Relaxed structures: P-4m2 AlGaAs2(100) [zincblende (110)] on Fm-3m ZrO2(110)

3 cells of AlGaAs2(100) on 4 of ZrO2(110), with [011] along [1-10]; the film is strained by +3.8% and +3.4% in the plane and −1.8% along its normal. The learned potential PET-MAD placed the film on the substrate, for up to three pairs of terminations. DFT then relaxed up to 6 Å on each side of the interface, with the rest of the substrate held and the rest of the film rigid, and the same atoms of each slab alone.

The interface (18 Al, 36 As, 18 Ga, 88 O and 44 Zr atoms), relaxed in r2SCAN+rVV10:
204
Lattice="7.1852 0 0 0 10.1614 0 0 0 56" pbc="T T F"
O 1.797 1.227 6.701
O 5.389 1.227 6.701
O 1.796 3.863 6.701
O 5.388 3.863 6.701
O 1.797 6.308 6.701
O 5.389 6.308 6.701
O 1.796 8.944 6.701
O 5.388 8.944 6.701
Zr 0.001 5.079 6.965
Zr 3.593 5.079 6.965
Zr 0.001 10.16 6.965
Zr 3.593 10.16 6.965
Zr 1.798 2.539 8.355
Zr 5.391 2.539 8.355
Zr 1.798 7.62 8.355
Zr 5.391 7.62 8.355
O 0.001 1.272 8.538
O 3.593 1.272 8.538
O 0.002 3.796 8.537
O 3.594 3.796 8.537
O 0.001 6.353 8.538
O 3.593 6.353 8.538
O 0.002 8.877 8.537
O 3.594 8.877 8.537
O 1.797 1.271 10.331
O 5.39 1.271 10.331
O 1.797 3.819 10.332
O 5.389 3.819 10.332
O 1.797 6.352 10.331
O 5.39 6.352 10.331
O 1.797 8.9 10.332
O 5.389 8.9 10.332
Zr 0 0 10.405
Zr 3.592 0 10.405
Zr 0 5.081 10.405
Zr 3.592 5.081 10.405
O 0 1.27 12.12
O 3.593 1.27 12.12
Zr 1.796 2.54 12.12
Zr 5.389 2.54 12.12
O 0 3.811 12.12
O 3.593 3.811 12.12
O 0 6.351 12.12
O 3.593 6.351 12.12
Zr 1.796 7.621 12.12
Zr 5.389 7.621 12.12
O 0 8.891 12.12
O 3.593 8.891 12.12
Zr 0 0 13.916
Zr 3.593 0 13.916
O 1.796 1.27 13.916
O 5.389 1.27 13.916
O 1.796 3.811 13.916
O 5.389 3.811 13.916
Zr 0 5.081 13.916
Zr 3.593 5.081 13.916
O 1.796 6.351 13.916
O 5.389 6.351 13.916
O 1.796 8.891 13.916
O 5.389 8.891 13.916
O 0 1.27 15.713
O 3.593 1.27 15.713
Zr 1.796 2.54 15.713
Zr 5.389 2.54 15.713
O 0 3.811 15.713
O 3.593 3.811 15.713
O 0 6.351 15.713
O 3.593 6.351 15.713
Zr 1.796 7.621 15.713
Zr 5.389 7.621 15.713
O 0 8.891 15.713
O 3.593 8.891 15.713
Zr 0 0 17.509
Zr 3.593 0 17.509
O 1.796 1.27 17.509
O 5.389 1.27 17.509
O 1.796 3.811 17.509
O 5.389 3.811 17.509
Zr 0 5.081 17.509
Zr 3.593 5.081 17.509
O 1.796 6.351 17.509
O 5.389 6.351 17.509
O 1.796 8.891 17.509
O 5.389 8.891 17.509
O 0 1.27 19.305
O 3.593 1.27 19.305
Zr 1.796 2.54 19.305
Zr 5.389 2.54 19.305
O 0 3.811 19.305
O 3.593 3.811 19.305
O 0 6.351 19.305
O 3.593 6.351 19.305
Zr 1.796 7.621 19.305
Zr 5.389 7.621 19.305
O 0 8.891 19.305
O 3.593 8.891 19.305
O 5.399 9.032 20.935
O 1.799 1.364 21.012
O 5.371 3.894 21.025
O 1.782 6.427 21.022
Zr 7.155 5.148 21.109
Zr 3.612 5.154 21.094
Zr 0.021 10.12 21.095
Zr 3.597 10.107 21.092
O 5.421 1.331 21.223
O 5.372 6.428 21.168
O 1.795 8.97 21.159
O 1.812 3.909 21.253
Zr 1.834 2.604 22.844
O 3.714 8.73 22.791
O 7.054 8.792 22.842
Zr 5.396 2.463 22.889
O 0.109 6.315 22.891
O 3.397 6.269 22.907
O 0.346 1.165 23.048
O 3.384 1.182 22.977
O 6.979 3.756 23.009
Zr 1.784 7.687 22.989
O 3.825 3.752 23.111
Zr 5.372 7.431 23.093
O 5.486 1.248 24.492
O 5.309 5.909 24.466
O 1.803 9.194 24.488
O 1.782 3.731 24.562
Zr 7.051 10.046 24.63
Zr 3.766 10.059 24.605
Zr 0.116 5.045 24.702
Zr 3.341 5.096 24.747
O 5.434 8.81 24.753
O 1.768 6.357 24.878
O 3.343 0.862 26.15
O 6.519 4.353 26.292
As 0.482 0.613 27.385
As 3.235 4.071 27.437
As 5.384 7.341 27.482
Al 2.833 1.579 27.628
Al 5.591 4.866 27.702
Al 0.297 8.399 28.01
Ga 6.52 1.462 29.446
Ga 1.943 4.85 29.423
As 4.175 0.618 29.485
As 1.919 7.363 29.483
Ga 4.277 8.262 29.467
As 6.786 3.94 29.579
As 0.642 0.589 31.405
As 3.109 3.991 31.437
Al 3.018 1.468 31.469
Al 5.475 4.854 31.459
As 5.464 7.38 31.456
Al 0.651 8.236 31.466
As 4.274 0.6 33.419
Ga 6.648 1.456 33.42
As 6.669 3.987 33.419
Ga 1.857 4.843 33.42
As 1.879 7.374 33.419
Ga 4.253 8.23 33.42
As 0.688 0.573 35.382
Al 3.044 1.448 35.381
As 3.083 3.96 35.382
Al 5.439 4.835 35.381
As 5.478 7.347 35.382
Al 0.649 8.223 35.381
As 4.274 0.6 37.343
Ga 6.648 1.456 37.344
As 6.669 3.987 37.343
Ga 1.857 4.843 37.344
As 1.879 7.374 37.343
Ga 4.253 8.23 37.344
As 0.688 0.573 39.306
Al 3.044 1.448 39.306
As 3.083 3.96 39.306
Al 5.439 4.835 39.306
As 5.478 7.347 39.306
Al 0.649 8.223 39.306
As 4.274 0.6 41.268
Ga 6.648 1.456 41.269
As 6.669 3.987 41.268
Ga 1.857 4.843 41.269
As 1.879 7.374 41.268
Ga 4.253 8.23 41.269
As 0.688 0.573 43.231
Al 3.044 1.448 43.23
As 3.083 3.96 43.231
Al 5.439 4.835 43.23
As 5.478 7.347 43.231
Al 0.649 8.223 43.23
As 4.251 0.598 45.206
Ga 6.633 1.453 45.178
As 6.646 3.985 45.206
Ga 1.843 4.84 45.178
As 1.856 7.372 45.206
Ga 4.238 8.227 45.178
As 0.699 0.566 47.151
Al 3.052 1.442 47.234
As 3.094 3.953 47.151
Al 5.448 4.829 47.234
As 5.489 7.34 47.151
Al 0.657 8.216 47.234
Ga 6.296 1.683 48.63
Ga 1.506 5.07 48.63
Ga 3.901 8.457 48.63
As 4.156 0.658 49.299
As 6.551 4.045 49.299
As 1.761 7.432 49.299

The strained slab of P-4m2 AlGaAs2(100) [zincblende (110)] alone (18 Al, 36 As and 18 Ga atoms), relaxed in r2SCAN+rVV10:
72
Lattice="7.1852 0 0 0 10.1614 0 0 0 35.84" pbc="T T F"
As 0.58 0.715 6.946
As 2.975 4.103 6.946
As 5.37 7.489 6.946
Al 2.721 1.742 7.582
Al 5.116 5.128 7.582
Al 0.326 8.515 7.582
Ga 6.662 1.498 9.013
Ga 1.872 4.885 9.013
Ga 4.267 8.272 9.013
As 4.296 0.629 9.069
As 6.691 4.016 9.069
As 1.901 7.404 9.068
As 0.673 0.651 11.03
Al 3.054 1.511 11.05
As 3.067 4.039 11.03
Al 5.449 4.898 11.05
As 5.462 7.426 11.03
Al 0.658 8.285 11.05
As 4.278 0.648 13.009
Ga 6.652 1.504 13.01
As 6.673 4.035 13.009
Ga 1.861 4.891 13.01
As 1.883 7.422 13.009
Ga 4.256 8.278 13.01
As 0.692 0.621 14.972
Al 3.048 1.497 14.972
As 3.087 4.008 14.972
Al 5.443 4.884 14.972
As 5.482 7.396 14.972
Al 0.653 8.271 14.972
As 4.278 0.648 16.934
Ga 6.652 1.504 16.935
As 6.673 4.035 16.934
Ga 1.861 4.891 16.935
As 1.883 7.422 16.934
Ga 4.256 8.278 16.935
As 0.692 0.621 18.897
Al 3.048 1.497 18.896
As 3.087 4.008 18.897
Al 5.443 4.884 18.896
As 5.482 7.396 18.897
Al 0.653 8.271 18.896
As 4.278 0.648 20.858
Ga 6.652 1.504 20.86
As 6.673 4.035 20.858
Ga 1.861 4.891 20.86
As 1.883 7.422 20.858
Ga 4.256 8.278 20.86
As 0.692 0.621 22.821
Al 3.048 1.497 22.821
As 3.087 4.008 22.821
Al 5.443 4.884 22.821
As 5.482 7.396 22.821
Al 0.653 8.271 22.821
As 4.255 0.646 24.796
Ga 6.637 1.501 24.768
As 6.65 4.033 24.796
Ga 1.847 4.888 24.768
As 1.859 7.42 24.796
Ga 4.242 8.275 24.768
As 0.703 0.614 26.742
As 3.098 4.001 26.742
As 5.493 7.388 26.742
Al 3.056 1.49 26.825
Al 5.451 4.878 26.825
Al 0.661 8.265 26.825
Ga 6.3 1.731 28.221
Ga 1.51 5.119 28.221
Ga 3.905 8.506 28.221
As 4.16 0.706 28.89
As 6.555 4.093 28.89
As 1.765 7.481 28.89

The interface (18 Al, 36 As, 18 Ga, 88 O and 44 Zr atoms), relaxed in r2SCAN+rVV10:
204
Lattice="7.1852 0 0 0 10.1614 0 0 0 56" pbc="T T F"
O 1.797 1.227 6.802
O 5.389 1.227 6.802
O 1.796 3.863 6.801
O 5.388 3.863 6.801
O 1.797 6.308 6.802
O 5.389 6.308 6.802
O 1.796 8.944 6.801
O 5.388 8.944 6.801
Zr 0.001 5.079 7.065
Zr 3.593 5.079 7.065
Zr 0.001 10.16 7.065
Zr 3.593 10.16 7.065
Zr 1.798 2.539 8.456
Zr 5.391 2.539 8.456
Zr 1.798 7.62 8.456
Zr 5.391 7.62 8.456
O 0.001 1.272 8.638
O 3.593 1.272 8.638
O 0.002 3.796 8.637
O 3.594 3.796 8.637
O 0.001 6.353 8.638
O 3.593 6.353 8.638
O 0.002 8.877 8.637
O 3.594 8.877 8.637
O 1.797 1.271 10.432
O 5.39 1.271 10.432
O 1.797 3.819 10.432
O 5.389 3.819 10.432
O 1.797 6.352 10.432
O 5.39 6.352 10.432
O 1.797 8.9 10.432
O 5.389 8.9 10.432
Zr 0 0 10.505
Zr 3.592 0 10.505
Zr 0 5.081 10.505
Zr 3.592 5.081 10.505
O 0 1.27 12.221
O 3.593 1.27 12.221
Zr 1.796 2.54 12.221
Zr 5.389 2.54 12.221
O 0 3.811 12.221
O 3.593 3.811 12.221
O 0 6.351 12.221
O 3.593 6.351 12.221
Zr 1.796 7.621 12.221
Zr 5.389 7.621 12.221
O 0 8.891 12.221
O 3.593 8.891 12.221
Zr 0 0 14.017
Zr 3.593 0 14.017
O 1.796 1.27 14.017
O 5.389 1.27 14.017
O 1.796 3.811 14.017
O 5.389 3.811 14.017
Zr 0 5.081 14.017
Zr 3.593 5.081 14.017
O 1.796 6.351 14.017
O 5.389 6.351 14.017
O 1.796 8.891 14.017
O 5.389 8.891 14.017
O 0 1.27 15.813
O 3.593 1.27 15.813
Zr 1.796 2.54 15.813
Zr 5.389 2.54 15.813
O 0 3.811 15.813
O 3.593 3.811 15.813
O 0 6.351 15.813
O 3.593 6.351 15.813
Zr 1.796 7.621 15.813
Zr 5.389 7.621 15.813
O 0 8.891 15.813
O 3.593 8.891 15.813
Zr 0 0 17.61
Zr 3.593 0 17.61
O 1.796 1.27 17.61
O 5.389 1.27 17.61
O 1.796 3.811 17.61
O 5.389 3.811 17.61
Zr 0 5.081 17.61
Zr 3.593 5.081 17.61
O 1.796 6.351 17.61
O 5.389 6.351 17.61
O 1.796 8.891 17.61
O 5.389 8.891 17.61
O 0 1.27 19.406
O 3.593 1.27 19.406
Zr 1.796 2.54 19.406
Zr 5.389 2.54 19.406
O 0 3.811 19.406
O 3.593 3.811 19.406
O 0 6.351 19.406
O 3.593 6.351 19.406
Zr 1.796 7.621 19.406
Zr 5.389 7.621 19.406
O 0 8.891 19.406
O 3.593 8.891 19.406
O 1.813 1.282 21.106
O 5.412 3.821 21.118
Zr 0.024 5.089 21.133
Zr 3.573 5.089 21.113
O 1.795 6.339 21.096
O 5.365 8.892 21.14
Zr 3.574 0.009 21.24
O 1.786 3.819 21.22
O 5.405 6.334 21.216
Zr 7.183 10.143 21.278
O 5.342 1.259 21.358
O 1.826 8.913 21.381
O 3.673 3.77 22.881
O 3.504 6.306 22.91
Zr 1.78 2.612 22.954
O 7.113 3.797 22.969
O 0.12 6.314 22.973
Zr 5.425 7.466 22.959
O 0.23 1.225 23.073
Zr 5.419 2.592 23.088
O 6.986 8.821 23.09
O 3.205 1.169 23.238
Zr 1.789 7.678 23.249
O 3.868 8.815 23.248
O 5.343 1.053 24.385
Zr 3.591 5.04 24.521
O 1.784 9.27 24.563
O 1.853 3.805 24.658
Zr 7.156 5.065 24.658
O 5.38 6.335 24.675
O 5.344 3.833 24.812
Zr 7.072 0.007 24.86
O 1.861 6.35 24.856
Zr 3.719 10.071 24.887
O 5.449 9.085 25.7
O 0.658 1.321 26.044
As 4.661 1.494 27.375
As 0.132 4.775 27.431
As 2.586 8.314 27.411
Ga 7.099 2.204 27.501
Ga 4.89 9.202 27.65
Ga 2.235 5.96 27.907
As 1.273 1.431 29.423
Al 3.618 2.267 29.391
As 3.771 4.792 29.389
Al 6.105 5.684 29.364
As 6.246 8.18 29.393
Al 1.399 9.111 29.399
Ga 4.936 9.075 31.341
As 4.897 1.442 31.355
Ga 0.083 2.295 31.374
As 0.129 4.822 31.352
Ga 2.503 5.704 31.371
As 2.562 8.217 31.377
As 1.345 1.43 33.323
Al 3.702 2.306 33.322
As 3.74 4.817 33.323
Al 6.097 5.693 33.322
As 6.135 8.204 33.323
Al 1.306 9.08 33.322
As 4.931 1.457 35.284
Ga 0.12 2.313 35.285
As 0.141 4.844 35.284
Ga 2.515 5.7 35.285
As 2.536 8.231 35.284
Ga 4.91 9.087 35.285
As 1.345 1.43 37.247
Al 3.702 2.306 37.247
As 3.74 4.817 37.247
Al 6.097 5.693 37.247
As 6.135 8.204 37.247
Al 1.306 9.08 37.247
As 4.931 1.457 39.209
Ga 0.12 2.313 39.21
As 0.141 4.844 39.209
Ga 2.515 5.7 39.21
As 2.536 8.231 39.209
Ga 4.91 9.087 39.21
As 1.345 1.43 41.172
Al 3.702 2.306 41.171
As 3.74 4.817 41.172
Al 6.097 5.693 41.171
As 6.135 8.204 41.172
Al 1.306 9.08 41.171
As 4.931 1.457 43.133
Ga 0.12 2.313 43.135
As 0.141 4.844 43.133
Ga 2.515 5.7 43.135
As 2.536 8.231 43.133
Ga 4.91 9.087 43.135
As 1.333 1.457 45.104
Al 3.701 2.322 45.09
As 3.728 4.844 45.104
Al 6.096 5.709 45.09
As 6.123 8.232 45.104
Al 1.306 9.097 45.09
As 4.946 1.441 47.064
Ga 0.128 2.308 47.123
As 0.155 4.828 47.064
Ga 2.523 5.695 47.123
As 2.55 8.215 47.064
Ga 4.918 9.082 47.123
Al 3.375 2.545 48.563
Al 5.77 5.932 48.563
Al 0.98 9.319 48.563
As 1.228 1.523 49.193
As 3.623 4.91 49.193
As 6.018 8.298 49.193

The strained slab of P-4m2 AlGaAs2(100) [zincblende (110)] alone (18 Al, 36 As and 18 Ga atoms), relaxed in r2SCAN+rVV10:
72
Lattice="7.1852 0 0 0 10.1614 0 0 0 35.84" pbc="T T F"
As 4.859 1.486 6.962
As 0.069 4.873 6.96
As 2.464 8.261 6.961
Ga 6.996 2.516 7.628
Ga 2.205 5.903 7.628
Ga 4.6 9.291 7.628
Al 3.751 2.272 9.021
Al 6.146 5.66 9.02
Al 1.355 9.047 9.02
As 1.397 1.396 9.097
As 3.792 4.783 9.096
As 6.187 8.17 9.097
As 4.942 1.425 11.041
As 0.152 4.812 11.041
As 2.547 8.199 11.041
Ga 0.139 2.284 11.071
Ga 2.534 5.671 11.07
Ga 4.929 9.058 11.071
As 1.375 1.406 13.02
Al 3.732 2.281 13.02
As 3.77 4.793 13.02
Al 6.127 5.668 13.02
As 6.165 8.18 13.02
Al 1.336 9.056 13.02
As 4.961 1.433 14.982
Ga 0.149 2.289 14.983
As 0.171 4.82 14.982
Ga 2.545 5.676 14.983
As 2.566 8.207 14.982
Ga 4.94 9.063 14.983
As 1.375 1.406 16.945
Al 3.732 2.281 16.944
As 3.77 4.793 16.945
Al 6.127 5.668 16.944
As 6.165 8.18 16.945
Al 1.336 9.056 16.944
As 4.961 1.433 18.906
Ga 0.149 2.289 18.907
As 0.171 4.82 18.906
Ga 2.545 5.676 18.907
As 2.566 8.207 18.906
Ga 4.94 9.063 18.907
As 1.375 1.406 20.869
Al 3.732 2.281 20.869
As 3.77 4.793 20.869
Al 6.127 5.668 20.869
As 6.165 8.18 20.869
Al 1.336 9.056 20.869
As 4.961 1.433 22.831
Ga 0.149 2.289 22.832
As 0.171 4.82 22.831
Ga 2.545 5.676 22.832
As 2.566 8.207 22.831
Ga 4.94 9.063 22.832
As 1.363 1.433 24.801
Al 3.731 2.298 24.787
As 3.758 4.82 24.801
Al 6.126 5.685 24.787
As 6.153 8.207 24.801
Al 1.336 9.072 24.787
As 4.975 1.417 26.762
Ga 0.158 2.283 26.82
As 0.185 4.804 26.762
Ga 2.553 5.67 26.82
As 2.58 8.191 26.762
Ga 4.948 9.058 26.82
Al 3.405 2.52 28.26
Al 5.8 5.907 28.26
Al 1.01 9.294 28.26
As 1.257 1.499 28.89
As 3.653 4.886 28.89
As 6.048 8.273 28.89
